Relaxed point defects in BCuS2 (Pna21)

Each is one defect in a periodic cell, named by the atoms that it adds and removes. Nearby atoms may have rearranged, and its site needn't be the most stable one. Unless it was free, the lattice is the bulk crystal's, which may come from another functional.

S in place of one B atom (B15Cu16S33, charge +1), loosely relaxed in r2SCAN:
64
Lattice="-5.752 -6.9653 5.6367 5.752 -6.9653 5.6367 -5.752 6.9653 5.6367" pbc="T T T"
S 0.635 -2.416 2.294
S -2.216 -1.006 2.299
B -0.373 -0.869 2.957
S -3.183 -2.821 4.769
S -0.384 -0.707 4.895
S -3.158 -5.993 5.016
S 2.263 -5.902 5.083
S -0.549 -4.474 5.07
S -3.539 1.046 5.074
S -5.526 -6.202 5.602
B 0.406 -6.078 5.619
B -2.399 -4.36 5.608
B 3.157 -4.255 5.619
B -5.401 0.883 5.627
B -2.549 2.611 5.641
Cu 0.461 -2.584 5.689
Cu -5.218 -2.544 5.696
Cu -2.488 -0.88 5.664
Cu -5.249 4.292 5.718
S 0.326 -6.27 7.584
S -2.559 -4.205 7.582
S 3.181 -4.169 7.591
S -5.438 0.696 7.588
S -2.609 2.789 7.597
S 0.672 -9.419 7.905
S -2.206 -8 7.913
S -5.116 -2.477 7.911
S 0.647 -2.513 7.88
S -7.979 -1.036 7.902
S -2.283 -1.042 7.862
S -5.382 -6.245 7.991
B -0.41 -0.971 8.335
B 2.535 -9.567 8.448
B -0.332 -7.85 8.449
B -3.241 -2.627 8.434
B -6.1 -0.883 8.439
B -3.254 -9.549 8.455
Cu 2.381 -6.069 8.488
Cu -0.509 -4.399 8.5
Cu -3.371 0.877 8.5
Cu -6.217 2.61 8.479
Cu -3.276 -6.113 8.578
Cu -6.288 -4.338 8.566
S -0.419 -0.973 10.272
S -3.278 -9.664 10.418
S -0.312 -7.655 10.413
S -8.941 -2.763 10.423
S -3.201 -2.794 10.409
S -5.988 -0.703 10.396
S -0.825 -11.144 10.608
S -0.656 -4.52 10.719
S -3.526 -5.936 10.782
S -6.417 -4.498 10.784
Cu -2.372 -7.825 11.319
B -5.414 -6.08 11.319
B -2.519 -4.353 11.283
Cu -5.253 -2.607 11.326
Cu -8.003 -0.946 11.335
Cu -2.392 -0.873 11.336
S -2.541 -4.173 13.235
S -5.446 -6.284 13.28
B -3.234 -9.57 14.087
Cu -3.339 -6.089 14.113
Cu -6.289 -4.342 14.083

Cu in place of one S atom (B16Cu17S31, charge +1), loosely relaxed in r2SCAN:
64
Lattice="-5.752 -6.9653 5.6367 5.752 -6.9653 5.6367 -5.752 6.9653 5.6367" pbc="T T T"
S 0.654 -2.467 2.272
S -2.219 -1.013 2.28
B -0.341 -0.891 2.823
S -3.187 -2.773 4.804
S -0.31 -0.699 4.787
S -3.505 -5.939 5.092
S 2.239 -5.939 5.092
S -0.635 -4.502 5.093
S -3.516 1.036 5.1
B -5.381 -6.097 5.634
B 0.364 -6.081 5.635
B -2.503 -4.36 5.63
B 3.22 -4.354 5.623
Cu -5.291 -2.647 5.62
B -5.396 0.891 5.637
B -2.525 2.622 5.638
Cu 0.499 -2.594 5.685
Cu -2.382 -0.87 5.69
Cu -5.261 4.37 5.686
S -5.387 -6.287 7.604
S 0.332 -6.262 7.602
S -2.55 -4.205 7.602
S 3.165 -4.137 7.59
S -5.441 0.689 7.603
S -2.555 2.775 7.606
S 0.659 -9.422 7.9
S -2.218 -7.996 7.917
S 0.618 -2.44 7.913
S -8.05 -0.996 7.898
S -2.238 -1.037 7.912
Cu -5.138 -2.534 8.075
B -3.223 -9.575 8.455
B 2.526 -9.557 8.456
B -0.344 -7.848 8.455
Cu -3.329 -6.093 8.511
Cu 2.404 -6.063 8.499
Cu -6.464 -4.633 8.547
Cu -0.482 -4.375 8.501
B -3.066 -2.63 8.475
B -0.35 -0.854 8.454
B -6.225 -0.797 8.458
Cu -3.38 0.873 8.5
Cu -6.222 2.604 8.498
S -3.188 -9.741 10.414
S -0.306 -7.665 10.437
S -8.946 -2.763 10.423
S -3.176 -2.776 10.401
S -6.081 -0.684 10.392
S -0.312 -0.694 10.417
S -3.514 -5.934 10.733
S -6.386 -4.496 10.729
S -0.645 -4.499 10.73
S -0.638 -11.474 10.765
Cu -2.382 -7.841 11.31
B -5.38 -6.088 11.268
B -2.518 -4.357 11.283
Cu -5.261 -2.58 11.28
Cu -8.125 -0.877 11.339
Cu -2.374 -0.881 11.328
S -5.445 -6.251 13.238
S -2.548 -4.181 13.245
B -3.265 -9.534 14.098
Cu -3.408 -6.047 14.141
Cu -6.237 -4.35 14.163

Cu in place of one S atom (B16Cu17S31, charge +3), loosely relaxed in r2SCAN:
64
Lattice="-5.752 -6.9653 5.6367 5.752 -6.9653 5.6367 -5.752 6.9653 5.6367" pbc="T T T"
S 0.685 -2.466 2.262
S -2.207 -1.011 2.271
B -0.329 -0.905 2.825
S -3.154 -2.776 4.765
S -0.312 -0.701 4.794
S -3.498 -5.942 5.084
S 2.24 -5.942 5.104
S -0.621 -4.49 5.099
S -3.521 1.025 5.11
Cu -5.283 -2.644 5.398
B 0.375 -6.055 5.648
B -2.492 -4.364 5.594
B 3.216 -4.348 5.644
B -5.405 0.911 5.573
B -5.369 -6.1 5.653
Cu 0.509 -2.576 5.69
Cu -2.404 -0.883 5.693
B -2.512 2.611 5.653
Cu -5.24 4.37 5.686
S -5.375 -6.308 7.61
S 0.325 -6.245 7.601
S -2.654 -4.231 7.573
S 3.152 -4.137 7.596
S -5.449 0.697 7.589
S -2.526 2.757 7.619
S 0.679 -9.409 7.851
S -2.206 -8.017 7.913
S 0.626 -2.432 7.918
Cu -4.579 -1.484 7.892
S -2.172 -1.058 7.906
B 2.558 -9.553 8.423
B -0.339 -7.844 8.427
B -3.207 -9.595 8.466
Cu -3.318 -6.136 8.514
Cu 2.405 -6.076 8.509
Cu -0.567 -4.367 8.467
B -2.793 -2.684 8.539
B -0.233 -0.815 8.487
Cu -3.371 0.863 8.517
Cu -6.197 2.663 8.524
Cu -6.561 -4.773 8.58
B -6.455 -0.535 8.567
S -3.186 -9.748 10.418
S -0.331 -7.647 10.411
S -8.938 -2.777 10.434
S -3.132 -2.767 10.387
S -0.28 -0.696 10.419
S -6.131 -0.65 10.404
S -3.511 -5.934 10.727
S -6.387 -4.511 10.726
S -0.642 -4.484 10.713
S -0.636 -11.486 10.802
Cu -5.259 -2.585 11.186
Cu -2.4 -7.836 11.287
B -5.375 -6.086 11.273
B -2.511 -4.374 11.277
Cu -2.358 -0.868 11.318
Cu -8.161 -0.882 11.355
S -5.437 -6.214 13.248
S -2.519 -4.186 13.227
S -2.328 -7.967 13.505
B -3.279 -9.565 14.129
Cu -3.409 -6.028 14.136
Cu -6.203 -4.296 14.211

Cu in place of one S atom (B16Cu17S31, charge -1), loosely relaxed in r2SCAN:
64
Lattice="-5.752 -6.9653 5.6367 5.752 -6.9653 5.6367 -5.752 6.9653 5.6367" pbc="T T T"
S 0.622 -2.47 2.356
S -2.17 -1.028 2.38
B -0.349 -0.915 3.108
S -3.182 -2.773 4.784
S -3.477 -5.893 5.038
S -0.346 -0.771 4.966
S 2.273 -5.951 5.106
S -0.618 -4.503 5.095
S -3.533 1.038 5.083
B -5.354 -5.909 5.523
B 0.382 -6.084 5.631
B -2.501 -4.363 5.618
B 3.287 -4.346 5.608
B -5.405 0.905 5.625
B -2.514 2.604 5.626
Cu 0.53 -2.662 5.746
Cu -5.24 -2.557 5.69
Cu -2.458 -0.856 5.723
Cu -5.255 4.487 5.746
Cu -5.666 -6.595 7.331
S 0.312 -6.244 7.602
S -2.6 -4.215 7.604
S 3.279 -4.215 7.597
S -5.427 0.688 7.601
S -2.582 2.786 7.582
S 0.624 -9.382 7.887
S -2.303 -7.945 7.928
S -5.089 -2.481 7.918
S 0.675 -2.492 7.939
S -7.963 -1.057 7.905
S -2.223 -1.038 7.927
B -0.398 -7.813 8.438
B -6.095 -0.899 8.449
B -0.335 -0.891 8.448
B -3.268 -9.57 8.451
B 2.513 -9.558 8.459
Cu 2.394 -6.087 8.487
Cu -3.659 -6.03 8.485
Cu -6.116 -4.501 8.457
Cu -0.532 -4.359 8.509
B -3.217 -2.609 8.462
Cu -3.355 0.878 8.513
Cu -6.253 2.568 8.5
S -3.195 -9.746 10.427
S -0.325 -7.64 10.411
S -8.935 -2.783 10.429
S -3.161 -2.747 10.444
S -6.064 -0.697 10.418
S -0.244 -0.595 10.36
S -0.638 -11.365 10.612
S -3.534 -5.937 10.728
S -6.39 -4.543 10.714
S -0.641 -4.469 10.748
Cu -2.385 -7.839 11.317
B -5.388 -6.108 11.323
B -2.528 -4.346 11.27
Cu -5.259 -2.616 11.295
Cu -8.15 -0.861 11.329
Cu -2.22 -0.865 11.415
S -2.575 -4.175 13.236
S -5.416 -6.256 13.255
Cu -6.269 -4.314 14.049
B -3.19 -9.61 14.101
Cu -3.307 -6.109 14.107

Cu in place of one S atom (B16Cu17S31, charge -3), loosely relaxed in r2SCAN:
64
Lattice="-5.752 -6.9653 5.6367 5.752 -6.9653 5.6367 -5.752 6.9653 5.6367" pbc="T T T"
S 0.673 -2.488 2.279
S -2.194 -1.035 2.283
B -0.309 -0.877 2.808
S -3.251 -2.771 4.821
S -0.262 -0.687 4.779
S -3.484 -5.924 5.141
S 2.262 -5.943 5.078
S -0.628 -4.476 5.091
S -3.435 1.012 5.1
B -5.336 0.877 5.534
B 3.255 -4.389 5.627
B -5.346 -6.08 5.692
B 0.388 -6.076 5.688
B -2.509 -4.319 5.664
Cu 0.508 -2.592 5.676
Cu -2.321 -0.93 5.717
B -2.455 2.576 5.651
Cu -5.191 4.381 5.687
Cu -5.751 -2.617 6.218
S -5.608 0.466 7.41
B -6.594 -1.278 7.461
S -5.454 -6.232 7.643
S 0.38 -6.21 7.615
S -2.587 -4.165 7.609
S 3.164 -4.176 7.582
S -2.562 2.731 7.616
S 0.692 -9.419 7.845
S -2.207 -7.991 7.877
S 0.559 -2.484 7.924
S -2.107 -1.017 7.955
B -3.197 -9.578 8.425
B -0.27 -7.8 8.377
Cu -4.89 -1.69 8.429
B -0.278 -0.836 8.428
B 2.541 -9.571 8.479
Cu -3.356 -6.079 8.526
Cu 2.456 -6.088 8.507
Cu -0.555 -4.382 8.504
Cu -6.362 -3.462 8.488
B -3.095 -2.529 8.506
Cu -3.566 0.783 8.46
Cu -6.154 2.441 8.485
S -0.138 -7.649 10.236
S -3.167 -9.77 10.403
S -8.891 -2.812 10.421
S -3.123 -2.817 10.436
S -0.252 -0.675 10.429
S -5.987 -0.592 10.443
S -6.349 -4.492 10.669
S -0.581 -4.49 10.719
S -0.588 -11.451 10.778
S -3.417 -5.97 10.765
B -5.313 -6.052 11.239
Cu -5.235 -2.556 11.209
Cu -2.1 -8.084 11.346
B -2.427 -4.362 11.308
Cu -8.034 -0.899 11.276
Cu -2.335 -0.894 11.32
S -5.458 -6.185 13.207
S -2.486 -4.183 13.271
S -2.617 -7.945 13.624
B -3.367 -9.567 14.063
Cu -3.469 -5.933 14.199
Cu -6.223 -4.294 14.184

Cu in place of one S atom (B16Cu17S31, charge +2, atomic moments summing to 0.7 μB), relaxed in r2SCAN:
64
Lattice="-5.752 -6.9653 5.6367 5.752 -6.9653 5.6367 -5.752 6.9653 5.6367" pbc="T T T"
S 0.679 -2.457 2.263
S -2.206 -1.014 2.271
B -0.33 -0.892 2.824
S -3.154 -2.78 4.782
S -0.314 -0.699 4.792
S -3.497 -5.944 5.09
S 2.246 -5.945 5.095
S -0.62 -4.503 5.096
S -3.525 1.037 5.106
Cu -5.267 -2.624 5.523
B -5.371 -6.096 5.645
B 0.377 -6.075 5.641
B -2.491 -4.369 5.619
B 3.226 -4.354 5.635
B -5.411 0.922 5.591
B -2.512 2.616 5.648
Cu 0.507 -2.584 5.684
Cu -2.408 -0.874 5.7
Cu -5.249 4.373 5.683
S -5.376 -6.296 7.606
S 0.341 -6.261 7.598
S -2.571 -4.225 7.587
S 3.173 -4.139 7.595
S -5.468 0.725 7.591
S -2.54 2.766 7.614
Cu -4.608 -1.508 7.765
S 0.673 -9.418 7.889
S -2.207 -8.008 7.922
S 0.638 -2.431 7.912
S -2.175 -1.053 7.915
B 2.55 -9.557 8.439
B -0.337 -7.847 8.439
B -3.21 -9.584 8.464
Cu -3.323 -6.11 8.509
Cu 2.41 -6.072 8.507
Cu -0.492 -4.37 8.469
B -2.982 -2.66 8.486
B -0.263 -0.831 8.474
B -6.374 -0.639 8.535
Cu -3.379 0.853 8.498
Cu -6.212 2.672 8.52
Cu -6.508 -4.717 8.576
S -3.183 -9.749 10.417
S -0.321 -7.645 10.425
S -8.938 -2.772 10.43
S -3.18 -2.778 10.381
S -6.111 -0.672 10.406
S -0.291 -0.691 10.417
S -3.512 -5.934 10.726
S -6.384 -4.503 10.731
S -0.648 -4.478 10.707
S -0.628 -11.473 10.787
Cu -2.394 -7.839 11.297
B -5.376 -6.086 11.27
B -2.52 -4.358 11.268
Cu -5.266 -2.589 11.262
Cu -2.365 -0.891 11.312
Cu -8.146 -0.884 11.358
S -5.433 -6.229 13.244
S -2.529 -4.185 13.228
S -2.321 -7.961 13.522
B -3.261 -9.555 14.116
Cu -3.405 -6.031 14.14
Cu -6.221 -4.325 14.187

Cu in place of one S atom (B16Cu17S31, charge -2, atomic moments summing to 0.6 μB), loosely relaxed in r2SCAN:
64
Lattice="-5.752 -6.9653 5.6367 5.752 -6.9653 5.6367 -5.752 6.9653 5.6367" pbc="T T T"
S 0.672 -2.449 2.273
S -2.199 -1.013 2.28
B -0.329 -0.858 2.826
S -3.233 -2.769 4.819
S -0.274 -0.672 4.786
S -3.487 -5.918 5.129
S 2.259 -5.938 5.077
S -0.621 -4.503 5.092
S -3.434 1.026 5.081
B -5.326 0.912 5.549
B 3.242 -4.374 5.615
B -2.471 2.611 5.618
B -5.348 -6.052 5.661
B 0.389 -6.111 5.68
B -2.498 -4.321 5.66
Cu 0.5 -2.598 5.668
Cu -2.332 -0.923 5.723
Cu -5.209 4.41 5.684
Cu -5.83 -2.614 6.33
S -5.552 0.563 7.431
B -6.551 -1.099 7.474
S -5.427 -6.223 7.625
S 0.378 -6.233 7.614
S -2.536 -4.185 7.61
S 3.178 -4.149 7.574
S -2.573 2.755 7.596
S 0.694 -9.411 7.876
S -2.202 -7.981 7.881
S 0.587 -2.465 7.914
S -2.158 -1.045 7.959
B -3.197 -9.563 8.426
B -0.29 -7.819 8.406
Cu -6.179 -4.151 8.422
Cu -5.018 -1.93 8.444
B -0.314 -0.836 8.426
B 2.553 -9.563 8.492
Cu -3.337 -6.08 8.516
Cu 2.446 -6.062 8.495
Cu -0.5 -4.375 8.496
B -3.139 -2.591 8.507
Cu -3.497 0.801 8.463
Cu -6.174 2.506 8.491
S -0.164 -7.653 10.3
S -3.169 -9.746 10.4
S -8.909 -2.783 10.406
S -3.115 -2.822 10.448
S -0.269 -0.65 10.421
S -5.993 -0.635 10.417
S -6.333 -4.467 10.683
S -0.578 -4.475 10.711
S -0.605 -11.419 10.764
S -3.433 -5.954 10.754
Cu -2.173 -7.944 11.331
B -5.327 -6.047 11.252
B -2.422 -4.356 11.313
Cu -5.207 -2.546 11.26
Cu -8.037 -0.891 11.277
Cu -2.338 -0.887 11.32
S -5.481 -6.186 13.209
S -2.494 -4.177 13.269
S -2.571 -7.901 13.584
B -3.324 -9.557 14.048
Cu -3.482 -5.927 14.193
Cu -6.235 -4.284 14.174

B in place of one S atom (B17Cu16S31, charge -1), loosely relaxed in r2SCAN:
64
Lattice="-5.752 -6.9653 5.6367 5.752 -6.9653 5.6367 -5.752 6.9653 5.6367" pbc="T T T"
S 0.65 -2.441 2.269
S -2.24 -1.033 2.271
B -0.334 -0.782 2.747
S -3.202 -2.782 4.79
S -0.309 -0.703 4.766
S 2.243 -5.934 5.102
S -0.646 -4.502 5.093
S -3.514 1.03 5.097
S -3.543 -5.938 5.157
B 0.364 -6.072 5.636
B 3.273 -4.365 5.639
B -5.389 0.888 5.64
B -2.49 2.604 5.636
B -2.524 -4.365 5.652
Cu -5.273 -2.614 5.697
Cu 0.508 -2.595 5.668
Cu -2.363 -0.883 5.672
Cu -5.246 4.363 5.677
B -5.451 -6.13 5.783
B -5.548 -6.411 7.471
S 0.322 -6.25 7.607
S -2.528 -4.157 7.617
S 3.329 -4.219 7.627
S -5.426 0.724 7.612
S -2.544 2.806 7.606
S 0.594 -9.407 7.916
S 0.701 -2.495 7.892
S -5.087 -2.437 7.922
S -7.963 -1.027 7.931
S -2.208 -1.02 7.9
S -2.316 -7.902 7.955
B -3.253 -9.544 8.443
Cu -5.967 -4.598 8.378
B -3.212 -2.579 8.447
B 2.498 -9.553 8.461
B -0.402 -7.806 8.457
Cu 2.395 -6.075 8.503
Cu -3.839 -5.858 8.462
Cu -0.473 -4.357 8.516
B -6.088 -0.864 8.462
B -0.327 -0.905 8.456
Cu -3.344 0.891 8.506
Cu -6.262 2.625 8.498
S -3.173 -9.748 10.43
S -0.313 -7.657 10.428
S -8.913 -2.783 10.43
S -3.19 -2.777 10.424
S -6.059 -0.689 10.43
S -0.3 -0.722 10.383
S -0.637 -11.5 10.738
S -3.513 -5.942 10.732
S -6.383 -4.525 10.713
S -0.644 -4.504 10.74
Cu -2.378 -7.842 11.342
B -5.391 -6.108 11.28
B -2.527 -4.363 11.276
Cu -5.268 -2.609 11.321
Cu -8.126 -0.869 11.348
Cu -2.364 -0.884 11.317
S -5.421 -6.277 13.244
S -2.593 -4.182 13.25
B -3.165 -9.603 14.106
Cu -3.368 -6.085 14.195
Cu -6.238 -4.385 14.156

B in place of one S atom (B17Cu16S31, charge -3), loosely relaxed in r2SCAN:
64
Lattice="-5.752 -6.9653 5.6367 5.752 -6.9653 5.6367 -5.752 6.9653 5.6367" pbc="T T T"
S 0.644 -2.507 2.292
S -2.24 -1.052 2.252
B -0.364 -0.907 2.809
S -3.261 -2.766 4.846
S -0.327 -0.682 4.781
S -3.517 -5.945 5.099
S 2.226 -5.909 5.139
S -3.506 1.043 5.073
S -0.675 -4.465 5.161
B -5.383 -6.077 5.637
B 3.284 -4.381 5.647
B -5.385 0.944 5.613
B -2.503 2.605 5.629
B -2.558 -4.353 5.687
Cu 0.492 -2.57 5.701
Cu -5.226 4.42 5.678
B 0.324 -6.068 5.787
Cu -2.371 -0.87 5.751
Cu -5.353 -2.389 5.967
S -5.452 0.568 7.494
S -5.457 -6.3 7.606
S -2.581 -4.243 7.628
S 3.3 -4.185 7.622
S -2.584 2.745 7.608
S 0.33 -6.171 7.717
B -6.093 -1.239 7.73
S 0.642 -9.39 7.942
S -2.226 -8.018 7.907
S 0.682 -2.406 7.919
S -2.077 -0.954 7.938
B -5.106 -2.414 8.005
B -0.327 -0.729 8.401
B -3.221 -9.601 8.452
B 2.497 -9.575 8.509
B -0.35 -7.787 8.473
Cu -3.369 -6.161 8.483
Cu 2.449 -6.077 8.493
Cu -5.932 -4.229 8.475
Cu -0.523 -4.227 8.544
Cu -3.396 0.807 8.515
Cu -6.242 2.436 8.55
B -3.915 -3.258 8.554
S -3.191 -9.775 10.42
S -0.334 -7.602 10.382
S -3.284 -2.883 10.365
S -8.91 -2.768 10.409
S -0.307 -0.651 10.409
S -6.023 -0.567 10.533
S -0.608 -11.434 10.738
S -3.522 -5.937 10.715
S -6.394 -4.482 10.738
S -0.659 -4.446 10.752
Cu -2.422 -0.937 11.234
Cu -2.446 -7.843 11.252
B -5.386 -6.046 11.27
B -2.564 -4.346 11.3
Cu -8.066 -0.883 11.317
Cu -5.273 -2.497 11.362
S -5.297 -6.163 13.23
S -2.532 -4.164 13.271
S -2.249 -8.022 13.472
B -3.201 -9.568 14.041
Cu -6.261 -4.342 14.139
Cu -3.237 -6.098 14.165

B in place of one S atom (B17Cu16S31, charge -2, atomic moments summing to 0.6 μB), relaxed in r2SCAN:
64
Lattice="-5.752 -6.9653 5.6367 5.752 -6.9653 5.6367 -5.752 6.9653 5.6367" pbc="T T T"
S 0.67 -2.444 2.282
S -2.23 -1.051 2.288
B -0.254 -0.727 2.755
S -3.195 -2.791 4.784
S -0.3 -0.692 4.769
S -3.53 -5.932 5.141
S 2.246 -5.936 5.103
S -0.637 -4.503 5.099
S -3.509 1.026 5.091
B 0.37 -6.077 5.638
B -2.524 -4.376 5.641
B 3.274 -4.353 5.645
B -5.382 0.883 5.634
B -2.489 2.606 5.635
Cu -5.266 -2.617 5.699
Cu 0.506 -2.585 5.671
Cu -2.356 -0.893 5.667
Cu -5.249 4.375 5.69
B -5.444 -6.103 5.837
B -5.565 -6.37 7.488
S 0.324 -6.27 7.607
S -2.541 -4.17 7.617
S 3.281 -4.194 7.624
S -5.427 0.714 7.606
S -2.541 2.787 7.6
S 0.612 -9.441 7.912
S -2.265 -7.944 7.944
S -5.105 -2.456 7.927
S 0.675 -2.483 7.898
S -7.969 -1.025 7.918
S -2.223 -1.022 7.9
B -3.233 -9.556 8.435
B 2.494 -9.562 8.443
B -0.389 -7.849 8.443
Cu -6.076 -4.581 8.412
B -3.223 -2.591 8.444
Cu 2.413 -6.093 8.493
Cu -3.896 -5.776 8.489
Cu -0.484 -4.371 8.506
B -6.087 -0.876 8.453
B -0.346 -0.901 8.471
Cu -3.351 0.889 8.511
Cu -6.225 2.627 8.503
S -3.177 -9.751 10.426
S -0.301 -7.667 10.425
S -8.925 -2.782 10.425
S -3.18 -2.774 10.426
S -6.06 -0.691 10.425
S -0.298 -0.708 10.393
S -0.641 -11.489 10.734
S -3.515 -5.935 10.713
S -6.389 -4.517 10.708
S -0.637 -4.506 10.734
Cu -2.377 -7.836 11.32
B -5.389 -6.101 11.28
B -2.522 -4.367 11.276
Cu -5.261 -2.61 11.313
Cu -8.135 -0.866 11.35
Cu -2.354 -0.884 11.338
S -5.422 -6.281 13.241
S -2.567 -4.19 13.245
B -3.197 -9.592 14.09
Cu -3.364 -6.08 14.185
Cu -6.247 -4.397 14.159

B in place of one Cu atom (B17Cu15S32, charge +2), relaxed in r2SCAN:
64
Lattice="-5.752 -6.9653 5.6367 5.752 -6.9653 5.6367 -5.752 6.9653 5.6367" pbc="T T T"
S 0.623 -2.453 2.263
S -2.267 -1.007 2.295
B -0.372 -0.884 2.813
S -0.337 -0.711 4.781
S -3.361 -2.768 4.888
S -3.464 -5.957 5.111
S 2.287 -5.881 5.115
S -0.669 -4.479 5.099
S -3.522 1.017 5.107
B 0.375 -6.076 5.619
B -2.527 2.619 5.646
B -5.29 -6.065 5.671
B -2.523 -4.393 5.705
B 3.22 -4.239 5.676
B -5.176 -2.602 5.651
Cu 0.464 -2.592 5.717
Cu -2.383 -0.891 5.678
B -5.352 0.828 5.719
Cu -5.294 4.368 5.669
S -5.435 -6.252 7.611
S 0.315 -6.307 7.603
S -2.522 -4.231 7.63
S 3.18 -4.148 7.619
S -5.424 0.726 7.639
S -2.564 2.779 7.614
S -5.11 -2.479 7.692
S 0.621 -9.459 7.835
S -2.233 -8 7.935
S 0.63 -2.446 7.943
S -8.024 -0.986 7.916
S -2.233 -1.025 7.91
B -3.26 -9.576 8.449
B 2.451 -9.534 8.375
B -0.366 -7.933 8.392
B -3.166 -2.635 8.392
B -6.178 -0.822 8.396
Cu -3.38 -6.104 8.53
Cu 2.357 -6.053 8.512
Cu -6.254 -4.352 8.493
Cu -0.45 -4.394 8.522
B -0.355 -0.857 8.462
Cu -3.351 0.884 8.536
Cu -6.282 2.63 8.512
S -3.237 -9.703 10.425
S -8.964 -2.764 10.439
S -3.176 -2.78 10.363
S -6.032 -0.706 10.359
S -0.328 -0.612 10.431
S -0.241 -7.882 10.507
S -3.529 -5.952 10.743
S -0.65 -4.611 10.734
S -6.406 -4.514 10.715
S -0.511 -11.275 10.765
B -2.535 -4.381 11.25
Cu -5.254 -2.619 11.23
Cu -2.373 -7.835 11.321
B -5.412 -6.093 11.274
Cu -8.062 -0.911 11.336
Cu -2.383 -0.883 11.329
S -5.456 -6.248 13.241
S -2.575 -4.157 13.239
B -3.25 -9.544 14.115
Cu -3.401 -6.034 14.15
Cu -6.249 -4.352 14.17

B in place of one Cu atom (B17Cu15S32, charge +1, atomic moments summing to 0.5 μB), relaxed in r2SCAN:
64
Lattice="-5.752 -6.9653 5.6367 5.752 -6.9653 5.6367 -5.752 6.9653 5.6367" pbc="T T T"
S 0.638 -2.465 2.281
S -2.269 -1.023 2.316
B -0.367 -0.902 2.83
S -0.353 -0.707 4.798
S -3.405 -2.827 4.959
S -3.466 -5.989 5.115
S 2.29 -5.887 5.085
S -0.661 -4.471 5.072
S -3.528 1.056 5.089
B 0.375 -6.055 5.59
B -5.415 0.924 5.596
B -2.52 2.622 5.636
B -5.31 -6.126 5.669
B -2.518 -4.403 5.703
B 3.228 -4.266 5.673
Cu 0.492 -2.589 5.69
Cu -2.427 -0.895 5.679
Cu -5.269 4.391 5.689
B -5.058 -3.081 5.894
S -5.443 -6.285 7.621
S 0.323 -6.247 7.559
S -2.504 -4.256 7.643
S 3.189 -4.151 7.61
S -5.44 0.729 7.564
S -2.555 2.792 7.613
S -5.092 -2.564 7.714
S 0.591 -9.393 7.892
S -2.242 -7.974 7.901
S 0.649 -2.434 7.915
S -8.013 -0.989 7.881
S -2.245 -1.049 7.91
B -3.234 -9.559 8.45
B 2.418 -9.53 8.393
B -3.188 -2.67 8.406
B -6.17 -0.816 8.356
B -0.379 -7.792 8.454
Cu -3.391 -6.112 8.539
Cu 2.371 -6.054 8.501
Cu -6.263 -4.392 8.522
Cu -0.434 -4.347 8.507
B -0.365 -0.872 8.46
Cu -3.369 0.884 8.491
Cu -6.293 2.613 8.486
S -6.014 -0.691 10.326
S -3.178 -9.7 10.427
S -0.278 -7.635 10.397
S -8.948 -2.76 10.423
S -3.213 -2.772 10.379
S -0.335 -0.668 10.431
S -3.539 -5.935 10.749
S -6.398 -4.496 10.735
S -0.664 -4.462 10.727
S -0.466 -11.386 10.813
Cu -2.342 -7.809 11.292
B -5.415 -6.084 11.287
B -2.549 -4.347 11.254
Cu -5.276 -2.589 11.287
Cu -8.04 -0.919 11.312
Cu -2.4 -0.88 11.342
S -2.61 -4.147 13.248
S -5.472 -6.246 13.256
B -3.235 -9.538 14.097
Cu -3.402 -6.05 14.151
Cu -6.231 -4.323 14.193
